Relaxed structures from a DFT study of an O vacancy near the interface of SiO2 on 4H-SiC(11-20)

They can include metastable forms and reference structures, such as a clean host or a free molecule. Learned potentials proposed many of the starting structures, and made any amorphous part.

A periodic cell (C80H4O56Si106, charge -2), relaxed in r2SCAN:
246
Lattice="10.6618 0 0 0 10.0772 0 0.455 0.5969 26.1351" pbc="T T T"
C 2.797 2.116 0.537
C 8.135 2.084 0.473
Si 2.775 0.184 0.613
Si 8.132 0.197 0.708
Si 4.557 5.223 0.703
C 4.561 7.111 0.666
C 10.042 7.231 0.728
Si 6.377 7.61 0.716
C 1.063 9.533 0.75
C 6.426 9.489 0.718
Si 0.977 2.653 0.776
C 0.926 4.548 0.795
C 6.303 4.669 0.762
Si 9.918 5.37 0.789
Si 1.157 7.689 0.875
Si 6.646 2.923 1.237
Si 3.688 2.686 2.148
Si 0.109 0.199 2.223
Si 5.433 0.151 2.182
Si 8.912 2.781 2.167
C 3.685 4.572 2.236
Si 3.71 7.731 2.244
Si 9.046 7.771 2.232
C 3.654 9.632 2.193
C 9.011 9.662 2.249
C 5.405 2.014 2.253
C 0.094 2.077 2.275
C 9.059 4.662 2.283
Si 1.906 5.179 2.291
Si 7.253 5.154 2.31
C 7.288 7.08 2.262
C 1.975 7.05 2.369
Si 2.796 0.189 3.741
C 2.792 2.08 3.731
Si 6.401 2.724 3.715
C 6.356 9.62 3.747
Si 8.133 0.193 3.777
C 8.159 2.059 3.788
Si 1.006 2.693 3.785
C 1.023 4.575 3.831
C 6.334 4.604 3.849
Si 4.581 5.216 3.781
Si 9.921 5.234 3.806
C 4.609 7.118 3.776
C 9.925 7.132 3.801
Si 1.038 7.736 3.821
Si 6.391 7.732 3.765
C 1.027 9.626 3.77
Si 0.137 0.179 5.308
Si 5.472 0.193 5.285
C 0.14 2.07 5.34
C 5.479 2.08 5.311
Si 3.704 2.695 5.275
Si 9.026 2.694 5.307
C 3.69 4.586 5.323
C 9.024 4.589 5.341
Si 1.92 5.212 5.338
Si 7.243 5.223 5.339
C 7.264 7.117 5.329
Si 3.706 7.741 5.302
Si 9.034 7.742 5.323
C 3.693 9.63 5.295
C 9.023 9.622 5.323
C 1.93 7.112 5.354
Si 2.808 0.181 6.831
Si 8.135 0.183 6.845
C 2.808 2.075 6.836
Si 6.355 2.696 6.844
Si 4.59 5.216 6.846
C 4.594 7.113 6.846
Si 6.369 7.741 6.844
C 6.358 9.629 6.844
C 8.134 2.077 6.862
Si 1.031 2.697 6.86
C 1.031 4.585 6.882
C 6.362 4.586 6.881
Si 9.918 5.216 6.862
C 9.926 7.112 6.869
Si 1.038 7.737 6.867
C 1.03 9.626 6.859
C 5.469 2.075 8.404
C 10.798 2.076 8.415
Si 3.693 2.695 8.37
Si 9.02 2.7 8.392
C 3.7 4.585 8.396
C 9.031 4.588 8.405
Si 1.925 5.217 8.403
Si 7.255 5.216 8.398
C 1.931 7.113 8.406
C 7.26 7.114 8.391
Si 3.707 7.735 8.373
Si 9.036 7.738 8.39
C 3.694 9.624 8.383
C 9.024 9.628 8.394
Si 5.471 10.259 8.378
Si 10.801 10.26 8.391
C 2.799 2.069 9.911
C 8.13 2.075 9.941
Si 6.354 2.697 9.94
C 6.371 4.586 9.945
Si 4.595 5.213 9.924
Si 9.927 5.218 9.926
C 4.603 7.108 9.905
C 9.934 7.114 9.932
Si 1.044 7.739 9.932
Si 6.378 7.738 9.916
C 1.024 9.632 9.941
C 6.356 9.628 9.928
Si 2.803 10.253 9.916
Si 8.134 10.257 9.924
Si 1.024 2.699 9.952
C 1.04 4.587 9.951
Si 3.679 2.689 11.438
Si 3.717 7.723 11.429
C 5.456 2.077 11.493
C 10.784 2.09 11.523
Si 9.013 2.701 11.472
C 3.708 4.572 11.467
C 9.046 4.589 11.466
Si 1.941 5.219 11.48
Si 7.269 5.217 11.468
C 1.941 7.114 11.465
C 7.293 7.115 11.451
Si 9.063 7.745 11.465
C 3.69 9.613 11.461
C 9.018 9.632 11.467
Si 5.455 10.262 11.46
Si 10.794 10.268 11.48
C 2.747 2.045 12.922
C 4.664 7.046 12.903
C 8.096 2.058 13.01
Si 6.342 2.699 13.047
C 6.391 4.581 13.027
Si 4.61 5.169 13.005
Si 9.961 5.24 12.978
C 9.966 7.124 13.013
Si 6.399 7.749 12.96
Si 1.086 7.753 13.013
C 1.01 9.629 13.019
C 6.319 9.64 12.997
Si 2.777 10.242 12.992
Si 8.097 10.237 12.998
Si 1.028 2.733 13.071
C 1.092 4.631 13.056
Si 3.578 2.606 14.445
Si 3.872 7.69 14.398
Si 8.986 2.741 14.457
C 9.049 4.62 14.488
Si 7.299 5.311 14.503
C 2.091 7.215 14.526
C 7.274 7.171 14.509
Si 9.033 7.711 14.539
C 3.734 9.532 14.481
C 9.001 9.567 14.481
Si 10.713 10.222 14.526
C 10.731 2.044 14.602
C 5.365 2.05 14.576
C 3.736 4.509 14.589
Si 2.004 5.336 14.601
Si 5.461 10.231 14.587
H 8.511 9.942 15.388
H 2.878 2.097 15.64
O 4.771 7.272 15.735
O 0.973 5.061 15.829
O 3.071 9.488 15.806
O 6.208 9.476 15.844
O 5.471 2.706 15.891
O 6.446 5.013 15.863
Si 10.028 5.319 15.927
O 9.716 6.93 15.861
O 0.577 9.46 15.874
O 0.344 2.436 16.011
O 8.458 2.351 15.977
Si 4.993 4.303 15.994
Si 6.308 7.827 15.989
Si 1.804 8.403 15.962
Si 9.689 2.807 16.969
O 9.613 4.432 17.228
O 1.718 7.56 17.318
O 4.346 4.657 17.413
O 6.949 7.483 17.431
O 9.686 2.064 18.358
Si 1.79 7.765 18.925
Si 7.208 8.092 18.942
Si 4.561 4.249 18.961
O 8.662 8.81 18.957
O 3.905 2.806 19.174
O 3.376 8.006 19.17
O 5.908 9.053 19.161
O 6.141 4.195 19.258
O 0.697 8.9 19.271
O 3.727 10.413 19.538
O 1.478 6.43 19.789
Si 4.442 9.015 19.839
Si 9.332 2.034 19.943
O 3.831 5.29 19.927
Si 9.905 9.103 20.013
Si 3.239 1.716 20.135
O 7.192 7.001 20.113
O 1.648 1.956 20.182
O 7.777 2.376 20.158
O 9.752 0.581 20.427
Si 6.878 3.636 20.598
O 10.156 3.153 20.768
Si 2.518 5.678 20.791
Si 0.999 2.946 21.3
O 1.786 4.357 21.342
O 7.695 4.808 21.307
O 9.89 8.208 21.32
O 4.575 8.666 21.406
O 5.735 3.175 21.618
Si 7.233 6.335 21.611
O 3.62 1.767 21.697
O 3.056 6.593 22.013
O 5.689 6.379 22.161
Si 4.441 7.376 22.388
Si 4.822 2.305 22.591
O 8.205 6.956 22.702
Si 8.902 8.54 22.713
O 1.057 2.311 22.795
O 5.618 1.06 23.221
O 4.319 3.201 23.817
O 4.404 7.911 23.906
O 10.136 8.273 23.919
O 7.904 2.039 23.998
O 9.954 3.697 23.982
Si 0.789 3.143 24.163
O 2.07 4.141 24.368
O 7.562 4.59 24.429
Si 6.513 1.389 24.52
Si 8.581 3.312 24.765
Si 3.52 3.783 25.084
Si 10.287 8.967 25.338
H 5.936 2.423 25.411
Si 3.979 8.379 25.383
O 4.241 5.168 25.531
Si 7.775 5.832 25.479
O 7.495 7.455 25.505
O 0.969 9.95 25.52
O 3.847 10.023 25.471
O 9.154 10.101 25.544
O 6.448 10.155 25.453
O 0.723 2.469 25.636
O 9.38 5.609 25.689
O 2.496 7.762 25.717
H 1.905 5.553 26.066

A periodic cell (C80H4O56Si106), relaxed in r2SCAN:
246
Lattice="10.6618 0 0 0 10.0772 0 0.455 0.5969 26.1351" pbc="T T T"
C 8.126 2.098 0.525
Si 2.816 0.132 0.618
C 2.849 2.047 0.586
C 4.562 7.049 0.643
C 6.432 9.493 0.597
Si 8.121 0.207 0.732
Si 4.59 5.155 0.699
C 10.057 7.205 0.726
Si 6.354 7.598 0.661
C 1.094 9.493 0.74
Si 1.047 2.614 0.757
Si 6.353 2.701 0.763
C 0.954 4.51 0.761
C 6.357 4.57 0.809
Si 9.94 5.333 0.773
Si 1.183 7.65 0.874
Si 5.457 0.131 2.146
Si 9.041 2.715 2.132
Si 0.138 0.156 2.214
Si 3.716 2.648 2.18
C 3.7 4.533 2.226
C 7.28 7.088 2.22
Si 3.729 7.69 2.239
Si 9.056 7.754 2.226
C 3.684 9.594 2.19
C 9.026 9.641 2.23
C 0.139 2.04 2.251
C 5.479 2.019 2.252
C 9.046 4.606 2.26
Si 1.927 5.144 2.275
Si 7.265 5.205 2.301
C 1.991 7.016 2.36
Si 2.813 0.151 3.742
C 2.809 2.044 3.735
C 8.149 2.075 3.715
C 6.367 9.602 3.715
Si 8.139 0.181 3.756
Si 1.027 2.666 3.786
Si 6.366 2.667 3.777
C 1.032 4.548 3.808
C 6.363 4.557 3.806
Si 4.591 5.184 3.772
Si 9.925 5.2 3.799
C 4.621 7.084 3.767
C 9.926 7.102 3.777
Si 1.047 7.705 3.815
Si 6.389 7.718 3.759
C 1.039 9.595 3.755
Si 0.144 0.158 5.301
Si 5.474 0.156 5.277
C 0.141 2.049 5.318
C 5.476 2.049 5.31
Si 3.697 2.672 5.287
Si 9.029 2.684 5.287
C 3.7 4.563 5.31
C 9.031 4.571 5.325
Si 1.925 5.192 5.331
Si 7.253 5.198 5.33
C 1.931 7.088 5.342
C 7.262 7.095 5.306
Si 3.709 7.713 5.302
Si 9.034 7.724 5.311
C 3.699 9.602 5.288
C 9.024 9.615 5.297
Si 2.808 0.161 6.832
Si 8.137 0.167 6.836
C 2.806 2.055 6.83
C 8.136 2.061 6.832
C 4.593 7.094 6.839
C 9.922 7.1 6.85
Si 6.368 7.721 6.84
C 1.03 9.609 6.845
C 6.36 9.609 6.827
Si 1.028 2.68 6.857
Si 6.359 2.68 6.85
C 1.033 4.569 6.867
C 6.363 4.569 6.862
Si 4.588 5.199 6.85
Si 9.92 5.204 6.857
Si 1.038 7.721 6.865
C 5.467 2.061 8.39
C 10.797 2.063 8.401
Si 3.689 2.682 8.373
Si 9.021 2.688 8.381
C 3.698 4.572 8.389
C 9.029 4.576 8.389
Si 1.923 5.204 8.402
Si 7.253 5.206 8.394
C 1.926 7.101 8.399
C 7.256 7.101 8.379
Si 3.702 7.722 8.375
Si 9.032 7.727 8.385
C 3.692 9.61 8.375
C 9.021 9.616 8.378
Si 5.468 10.243 8.373
Si 10.798 10.246 8.386
C 2.794 2.06 9.904
C 8.126 2.067 9.921
Si 1.02 2.691 9.947
Si 6.35 2.688 9.936
C 1.035 4.579 9.944
C 6.365 4.577 9.934
Si 4.59 5.205 9.929
Si 9.922 5.211 9.922
C 4.595 7.099 9.903
C 9.926 7.106 9.921
Si 1.037 7.731 9.933
Si 6.37 7.729 9.914
C 1.018 9.623 9.93
C 6.35 9.619 9.916
Si 2.797 10.244 9.917
Si 8.128 10.249 9.915
Si 3.672 2.685 11.438
C 7.281 7.11 11.445
Si 3.706 7.718 11.434
C 5.448 2.072 11.482
C 10.778 2.086 11.509
Si 9.007 2.697 11.46
C 3.7 4.568 11.468
C 9.038 4.585 11.456
Si 1.934 5.216 11.482
Si 7.26 5.213 11.467
C 1.931 7.11 11.466
Si 9.052 7.741 11.459
C 3.68 9.608 11.46
C 9.009 9.628 11.454
Si 5.445 10.257 11.455
Si 10.785 10.263 11.473
C 2.74 2.045 12.921
C 4.645 7.045 12.911
C 8.085 2.058 12.993
Si 6.331 2.698 13.04
C 6.379 4.58 13.024
Si 4.598 5.168 13.017
Si 9.952 5.242 12.972
C 9.954 7.124 13.005
Si 6.381 7.747 12.956
Si 1.073 7.754 13.02
C 0.999 9.63 13.01
C 6.304 9.639 12.989
Si 2.765 10.242 12.996
Si 8.082 10.238 12.986
Si 1.021 2.736 13.06
C 1.084 4.633 13.056
Si 3.568 2.606 14.45
Si 8.973 2.746 14.439
Si 3.851 7.692 14.412
C 9.037 4.627 14.479
Si 7.286 5.312 14.502
C 7.26 7.173 14.504
Si 9.018 7.718 14.527
C 3.716 9.533 14.494
C 8.986 9.572 14.466
Si 10.694 10.237 14.507
C 5.356 2.052 14.57
C 10.718 2.055 14.578
C 3.726 4.509 14.612
Si 1.992 5.339 14.612
C 2.068 7.222 14.552
Si 5.445 10.235 14.582
H 8.495 9.95 15.371
H 2.871 2.083 15.64
O 4.757 7.273 15.745
O 0.958 5.075 15.839
O 3.061 9.484 15.827
O 6.2 9.482 15.835
O 5.475 2.699 15.888
O 6.44 5.017 15.869
Si 10.012 5.337 15.916
O 9.699 6.947 15.854
O 0.559 9.506 15.865
O 8.452 2.355 15.963
O 0.34 2.458 15.982
Si 4.995 4.291 16.016
Si 6.293 7.836 15.972
Si 1.767 8.431 15.982
Si 9.688 2.834 16.932
O 9.589 4.452 17.217
O 6.938 7.52 17.429
O 1.571 7.669 17.385
O 4.396 4.616 17.469
O 9.712 2.108 18.337
Si 7.08 8.206 18.903
Si 4.556 4.317 19.044
Si 1.589 7.81 18.994
O 8.478 9.037 18.988
O 5.715 9.069 19.075
O 4.208 2.781 19.328
O 3.171 8.024 19.295
O 0.476 8.909 19.443
O 6.077 4.534 19.519
O 3.566 10.436 19.57
O 1.259 6.462 19.84
Si 4.291 9.045 19.836
Si 9.328 2.242 19.897
O 3.575 5.259 19.885
O 7.798 2.671 20.103
O 7.137 7.185 20.141
Si 9.688 9.323 20.053
Si 3.383 1.774 20.255
O 1.825 2.177 20.256
O 9.655 0.794 20.482
O 10.214 3.301 20.718
Si 6.904 3.849 20.737
Si 2.355 5.75 20.812
Si 1.014 3.051 21.337
O 7.738 5.042 21.439
O 4.552 8.719 21.401
O 9.424 8.623 21.473
O 1.68 4.499 21.56
Si 7.06 6.501 21.6
O 3.88 1.698 21.787
O 5.932 3.244 21.858
O 2.909 6.731 21.98
O 5.506 6.353 22.051
Si 4.326 7.422 22.347
Si 5.153 2.111 22.686
O 1.032 2.274 22.77
O 7.757 7.338 22.795
O 6.111 0.828 22.92
Si 8.71 8.656 22.938
O 8.204 1.945 23.915
O 4.4 7.893 23.886
Si 7.39 10.586 23.902
O 9.97 8.349 23.954
O 4.605 2.741 24.069
O 10.097 3.763 24.06
Si 0.907 3.098 24.158
O 2.301 3.943 24.327
O 7.633 4.511 24.433
Si 8.698 3.256 24.738
Si 3.71 3.58 25.11
O 6.537 10.415 25.342
Si 3.976 8.332 25.37
Si 10.296 8.968 25.402
O 4.376 5.024 25.508
Si 7.792 5.755 25.502
O 7.473 7.383 25.48
O 0.979 9.924 25.508
O 3.896 9.971 25.481
O 9.167 10.129 25.544
O 0.794 2.417 25.629
H 6.051 2.837 25.737
O 9.401 5.627 25.672
O 2.487 7.721 25.694
H 1.94 5.497 26.025

A periodic cell (C80H4O56Si106, charge +1, net moment 1 μB), relaxed in r2SCAN:
246
Lattice="10.6618 0 0 0 10.0772 0 0.455 0.5969 26.1351" pbc="T T T"
C 8.11 2.138 0.524
Si 2.772 0.165 0.622
C 2.815 2.088 0.576
C 4.526 7.096 0.65
Si 8.124 0.213 0.71
Si 4.552 5.203 0.72
C 10.008 7.232 0.707
Si 6.319 7.632 0.688
C 6.399 9.542 0.723
Si 1.008 2.652 0.766
Si 6.338 2.753 0.794
C 0.92 4.546 0.769
C 6.322 4.618 0.819
Si 9.907 5.362 0.788
C 1.047 9.53 0.755
Si 1.137 7.683 0.873
Si 0.117 0.184 2.238
Si 5.421 0.167 2.227
Si 3.68 2.684 2.189
Si 9.02 2.745 2.161
C 3.667 4.566 2.233
C 7.251 7.122 2.229
Si 9.031 7.778 2.229
C 3.652 9.63 2.195
C 9.004 9.668 2.218
C 0.113 2.068 2.259
C 5.451 2.054 2.254
C 9.015 4.635 2.269
Si 1.893 5.178 2.288
Si 7.237 5.239 2.323
Si 3.693 7.725 2.252
C 1.954 7.05 2.355
C 2.784 2.071 3.738
C 8.123 2.099 3.722
Si 2.783 0.179 3.759
Si 8.115 0.206 3.766
Si 1.004 2.693 3.801
Si 6.341 2.698 3.796
C 1.005 4.574 3.815
C 6.335 4.585 3.816
Si 4.562 5.212 3.787
Si 9.899 5.226 3.814
C 4.592 7.111 3.771
C 9.9 7.127 3.776
Si 1.02 7.731 3.825
Si 6.36 7.742 3.782
C 1.012 9.62 3.77
C 6.343 9.628 3.751
Si 0.122 0.178 5.32
Si 5.451 0.177 5.31
C 0.119 2.069 5.326
C 5.453 2.07 5.318
Si 3.674 2.694 5.301
Si 9.008 2.704 5.304
C 3.676 4.583 5.317
C 9.007 4.59 5.332
Si 1.901 5.213 5.345
Si 7.231 5.218 5.347
C 1.908 7.108 5.344
C 7.24 7.114 5.313
Si 3.684 7.734 5.316
Si 9.011 7.743 5.321
C 3.676 9.623 5.295
C 9.002 9.634 5.298
Si 2.787 0.175 6.847
C 2.786 2.07 6.836
C 8.117 2.074 6.841
C 4.574 7.108 6.842
C 6.342 9.623 6.843
Si 8.118 0.18 6.85
Si 1.009 2.694 6.872
Si 6.34 2.695 6.866
C 1.013 4.582 6.873
C 6.343 4.583 6.87
Si 4.568 5.214 6.862
Si 9.9 5.218 6.87
C 9.903 7.114 6.852
Si 1.018 7.735 6.875
Si 6.348 7.735 6.855
C 1.01 9.623 6.854
C 5.451 2.069 8.399
C 10.78 2.071 8.41
Si 3.673 2.691 8.385
Si 9.006 2.696 8.396
C 3.681 4.579 8.393
C 9.013 4.584 8.397
Si 1.906 5.212 8.412
Si 7.237 5.214 8.406
C 1.909 7.108 8.4
C 7.241 7.109 8.384
Si 3.685 7.73 8.383
Si 9.015 7.735 8.395
C 3.676 9.619 8.381
C 9.006 9.624 8.384
Si 5.452 10.251 8.392
Si 10.782 10.255 8.402
C 2.78 2.062 9.91
C 8.113 2.069 9.931
Si 6.337 2.691 9.949
C 1.021 4.58 9.949
C 6.352 4.579 9.94
Si 4.577 5.207 9.935
Si 9.909 5.213 9.933
C 4.583 7.101 9.903
C 9.914 7.108 9.925
Si 1.024 7.733 9.938
Si 6.358 7.731 9.923
C 1.005 9.625 9.938
C 6.339 9.621 9.926
Si 2.783 10.246 9.926
Si 8.116 10.251 9.929
Si 1.006 2.693 9.962
Si 3.662 2.682 11.446
C 7.274 7.106 11.446
Si 3.697 7.715 11.435
C 5.439 2.068 11.49
C 10.767 2.082 11.523
Si 8.997 2.693 11.475
C 3.689 4.564 11.468
C 9.028 4.581 11.465
Si 1.923 5.211 11.487
Si 7.251 5.209 11.474
C 1.922 7.105 11.462
Si 9.044 7.737 11.469
C 3.672 9.605 11.461
C 9.001 9.623 11.462
Si 5.436 10.254 11.467
Si 10.776 10.26 11.487
C 2.73 2.035 12.925
C 4.647 7.036 12.902
C 8.08 2.047 13.006
Si 6.326 2.688 13.05
C 6.374 4.571 13.028
Si 4.593 5.16 13.012
Si 9.945 5.229 12.983
C 9.948 7.112 13.012
Si 1.067 7.743 13.015
Si 6.38 7.74 12.959
C 0.993 9.619 13.021
C 6.301 9.63 12.997
Si 2.76 10.233 12.998
Si 8.08 10.227 12.999
Si 1.013 2.723 13.079
C 1.075 4.62 13.059
Si 3.855 7.678 14.4
Si 3.562 2.593 14.451
Si 8.968 2.726 14.458
C 9.032 4.605 14.493
Si 7.284 5.299 14.505
C 2.072 7.202 14.526
C 7.259 7.158 14.504
Si 9.018 7.698 14.542
C 3.719 9.521 14.483
C 8.983 9.554 14.481
Si 10.693 10.21 14.531
C 5.35 2.039 14.578
C 10.714 2.029 14.609
C 3.719 4.498 14.598
Si 1.986 5.324 14.608
Si 5.445 10.221 14.59
H 8.489 9.932 15.384
H 2.86 2.083 15.645
O 4.753 7.258 15.739
O 0.956 5.046 15.838
O 3.052 9.479 15.807
O 6.193 9.463 15.848
O 5.463 2.696 15.893
O 6.434 5.008 15.871
Si 10.01 5.301 15.933
O 9.694 6.913 15.869
Si 1.787 8.396 15.948
O 0.553 9.444 15.881
O 8.434 2.333 15.979
O 0.325 2.412 16.025
Si 4.985 4.289 15.99
Si 6.29 7.815 15.97
Si 9.664 2.786 16.965
O 9.599 4.407 17.242
O 1.716 7.553 17.316
O 4.363 4.629 17.434
O 6.942 7.478 17.425
O 9.63 2.027 18.364
Si 1.825 7.787 18.9
Si 7.22 8.101 18.9
Si 4.587 4.263 18.976
O 8.699 8.781 18.957
O 3.415 7.998 19.157
O 5.952 9.086 19.175
O 4.002 2.803 19.268
O 6.162 4.255 19.333
O 0.755 8.964 19.255
O 3.739 10.402 19.571
O 1.475 6.492 19.824
Si 4.474 9.011 19.821
Si 9.313 2.026 19.941
O 3.824 5.297 19.934
Si 9.954 9.137 19.942
O 7.202 7.037 20.114
Si 3.292 1.709 20.175
O 1.705 1.96 20.214
O 7.77 2.379 20.252
O 9.699 0.561 20.481
Si 6.901 3.672 20.644
O 10.164 3.139 20.75
Si 2.514 5.692 20.784
Si 1.006 2.958 21.279
O 7.742 4.85 21.345
O 10.005 8.208 21.253
O 1.764 4.382 21.356
O 4.615 8.653 21.397
Si 7.21 6.36 21.576
O 5.787 3.256 21.739
O 3.701 1.729 21.754
O 3.061 6.589 22.029
O 5.721 6.403 22.216
Si 4.437 7.38 22.382
Si 4.935 2.236 22.602
Si 9.801 7.406 22.627
O 8.199 7.058 22.663
O 1.048 2.297 22.773
O 5.905 0.949 23.004
O 4.402 7.925 23.902
O 10.174 8.357 23.898
O 8.052 2.134 23.982
O 4.543 2.856 24.035
O 10.069 3.798 24.003
Si 0.886 3.141 24.136
Si 6.851 1.163 24.242
O 2.255 4.026 24.31
O 7.589 4.613 24.428
Si 8.71 3.438 24.81
Si 3.641 3.665 25.123
Si 3.93 8.362 25.37
Si 10.248 8.996 25.365
O 4.341 5.084 25.517
Si 7.74 5.836 25.519
O 7.444 7.454 25.48
O 3.828 10.004 25.466
O 9.031 10.092 25.464
O 6.334 10.519 25.529
O 0.752 2.489 25.617
O 0.878 10.011 25.551
H 6.058 2.911 25.72
O 9.356 5.616 25.682
O 2.436 7.764 25.681
H 1.902 5.542 26.034

A periodic cell (C80H4O56Si106, charge +2), relaxed in HSE06:
246
Lattice="10.6618 0 0 0 10.0772 0 0.455 0.5969 26.1351" pbc="T T T"
C 8.122 2.117 0.544
Si 2.779 0.155 0.637
C 2.812 2.088 0.567
Si 8.127 0.175 0.735
C 4.542 7.089 0.668
C 10.034 7.204 0.738
Si 6.336 7.616 0.716
C 6.407 9.515 0.744
Si 1.002 2.636 0.775
C 0.924 4.53 0.801
C 6.31 4.576 0.828
Si 4.542 5.205 0.757
Si 9.915 5.334 0.825
C 1.06 9.511 0.769
Si 6.398 2.733 0.856
Si 1.168 7.663 0.907
Si 5.431 0.128 2.24
C 5.444 2.023 2.23
Si 3.671 2.672 2.191
Si 9.03 2.722 2.195
C 7.263 7.085 2.244
C 3.656 9.618 2.204
C 9.013 9.643 2.239
Si 0.124 0.159 2.256
C 0.116 2.043 2.266
C 3.672 4.551 2.257
C 9.017 4.609 2.291
Si 1.898 5.158 2.318
Si 3.706 7.713 2.271
Si 9.039 7.754 2.26
Si 7.243 5.209 2.352
C 1.972 7.028 2.382
C 2.788 2.054 3.738
C 8.121 2.076 3.732
Si 2.788 0.162 3.771
Si 8.119 0.182 3.784
Si 1.007 2.673 3.813
Si 6.344 2.678 3.805
C 1.007 4.553 3.832
C 6.335 4.561 3.828
Si 4.564 5.195 3.807
Si 9.905 5.206 3.837
C 4.602 7.093 3.782
C 9.911 7.105 3.791
Si 1.029 7.713 3.845
Si 6.368 7.719 3.798
C 1.02 9.601 3.779
C 6.349 9.606 3.762
Si 0.125 0.159 5.33
Si 5.453 0.155 5.318
C 0.119 2.049 5.329
C 5.451 2.048 5.312
Si 3.674 2.677 5.305
Si 9.01 2.684 5.316
C 3.678 4.565 5.326
C 9.009 4.57 5.342
C 7.248 7.093 5.32
Si 3.689 7.717 5.326
Si 9.017 7.724 5.335
C 3.679 9.605 5.299
C 9.007 9.615 5.307
Si 1.905 5.195 5.36
Si 7.236 5.199 5.361
C 1.915 7.089 5.355
C 2.786 2.053 6.833
C 8.116 2.056 6.842
C 4.579 7.091 6.844
C 6.344 9.606 6.844
Si 2.788 0.159 6.85
Si 8.119 0.163 6.856
Si 1.01 2.678 6.876
Si 6.341 2.678 6.866
C 1.014 4.565 6.878
C 6.344 4.565 6.872
Si 4.571 5.198 6.869
Si 9.904 5.201 6.879
C 9.909 7.096 6.856
Si 1.022 7.719 6.882
Si 6.351 7.718 6.86
C 1.013 9.606 6.856
C 5.449 2.053 8.391
C 10.779 2.055 8.407
Si 3.673 2.677 8.381
Si 9.005 2.681 8.396
C 3.682 4.564 8.392
C 9.013 4.568 8.396
Si 1.909 5.198 8.415
Si 7.24 5.199 8.407
C 1.914 7.093 8.399
C 7.246 7.093 8.382
Si 3.688 7.716 8.383
Si 9.018 7.72 8.396
C 3.677 9.604 8.377
C 9.007 9.609 8.382
Si 5.451 10.237 8.389
Si 10.782 10.24 8.4
C 2.778 2.048 9.9
C 8.111 2.055 9.925
Si 6.337 2.679 9.941
C 1.021 4.567 9.944
C 6.352 4.566 9.935
Si 4.578 5.195 9.929
Si 9.911 5.2 9.929
C 4.587 7.088 9.896
C 9.918 7.094 9.919
Si 1.025 7.721 9.934
Si 6.36 7.719 9.917
C 1.006 9.612 9.931
C 6.34 9.608 9.918
Si 2.782 10.234 9.919
Si 8.115 10.238 9.923
Si 1.006 2.68 9.956
Si 3.661 2.672 11.432
C 7.277 7.095 11.436
Si 3.698 7.705 11.423
C 3.672 9.594 11.447
C 5.436 2.058 11.476
C 10.764 2.071 11.511
Si 8.995 2.682 11.465
C 3.689 4.553 11.456
C 9.027 4.569 11.455
Si 1.923 5.201 11.477
Si 7.252 5.199 11.465
C 1.925 7.094 11.452
Si 9.045 7.726 11.458
C 9.001 9.613 11.45
Si 5.435 10.244 11.453
Si 10.774 10.25 11.475
C 2.725 2.026 12.906
C 4.65 7.027 12.885
Si 6.38 7.734 12.941
C 8.077 2.038 12.994
Si 6.323 2.679 13.032
C 1.073 4.612 13.046
C 6.373 4.562 13.015
Si 4.593 5.151 12.994
Si 9.945 5.221 12.968
C 9.95 7.103 12.998
Si 1.067 7.736 12.998
C 0.993 9.612 13.005
C 6.3 9.624 12.98
Si 2.759 10.225 12.978
Si 8.078 10.219 12.982
Si 1.009 2.714 13.061
Si 3.56 2.589 14.425
Si 8.97 2.721 14.44
Si 3.856 7.678 14.374
C 9.03 4.601 14.478
Si 7.281 5.296 14.488
C 2.075 7.2 14.508
C 7.258 7.156 14.488
Si 9.019 7.694 14.519
C 3.713 9.52 14.467
C 8.981 9.549 14.462
Si 10.689 10.208 14.506
C 5.348 2.041 14.559
C 10.717 2.028 14.594
C 3.716 4.494 14.573
Si 1.985 5.321 14.585
Si 5.438 10.223 14.563
H 8.485 9.928 15.362
H 2.868 2.086 15.628
O 4.749 7.267 15.718
O 0.958 5.059 15.818
O 3.047 9.485 15.769
O 6.191 9.468 15.821
O 5.471 2.699 15.852
O 6.425 5.017 15.853
Si 10.013 5.307 15.905
O 9.687 6.914 15.851
Si 6.281 7.824 15.935
Si 1.787 8.406 15.913
O 0.549 9.445 15.859
O 8.454 2.333 15.97
O 0.336 2.422 15.984
Si 4.984 4.285 15.955
Si 9.69 2.803 16.929
O 9.614 4.417 17.221
O 1.72 7.591 17.303
O 4.351 4.621 17.399
O 6.913 7.514 17.414
O 9.684 2.06 18.344
Si 4.563 4.282 18.939
Si 1.81 7.819 18.876
Si 7.174 8.168 18.86
O 8.66 8.848 18.927
O 4.083 2.788 19.245
O 3.389 8.018 19.186
O 0.728 9 19.231
O 5.907 9.134 19.17
O 6.127 4.376 19.34
O 3.653 10.421 19.596
O 1.421 6.554 19.823
Si 4.433 9.056 19.828
Si 9.929 9.243 19.842
Si 9.312 2.105 19.9
O 3.725 5.27 19.886
O 7.217 7.137 20.112
Si 3.292 1.767 20.166
O 1.719 2.093 20.193
O 7.766 2.467 20.162
O 9.666 0.625 20.453
Si 6.881 3.727 20.605
O 10.147 3.181 20.761
Si 2.468 5.74 20.761
O 9.984 8.332 21.24
Si 0.993 3.032 21.288
O 7.727 4.909 21.322
O 1.678 4.488 21.399
O 4.606 8.708 21.404
Si 7.137 6.385 21.512
O 3.694 1.802 21.74
O 5.797 3.293 21.707
O 3.04 6.645 21.987
O 5.685 6.45 22.182
Si 4.4 7.434 22.376
Si 4.899 2.345 22.607
O 8.145 7.095 22.65
Si 9.452 7.939 22.63
O 1.055 2.348 22.77
O 5.807 1.135 23.207
O 4.379 7.925 23.906
O 10.194 8.329 23.935
O 4.468 3.076 23.973
O 10.05 3.809 24.003
O 8.033 2.117 24.076
Si 0.866 3.165 24.148
O 2.178 4.108 24.354
Si 6.627 1.507 24.519
O 7.596 4.616 24.452
Si 8.712 3.426 24.823
Si 3.575 3.744 25.137
Si 3.943 8.359 25.389
O 7.46 7.425 25.505
Si 10.278 8.991 25.461
O 3.829 9.996 25.482
O 9.066 10.048 25.511
O 0.744 2.486 25.615
H 6.156 2.741 25.575
O 4.303 5.129 25.559
Si 7.751 5.814 25.56
O 0.911 9.985 25.57
O 6.368 10.426 25.559
O 9.365 5.597 25.715
O 2.453 7.753 25.706
H 1.894 5.544 26.07
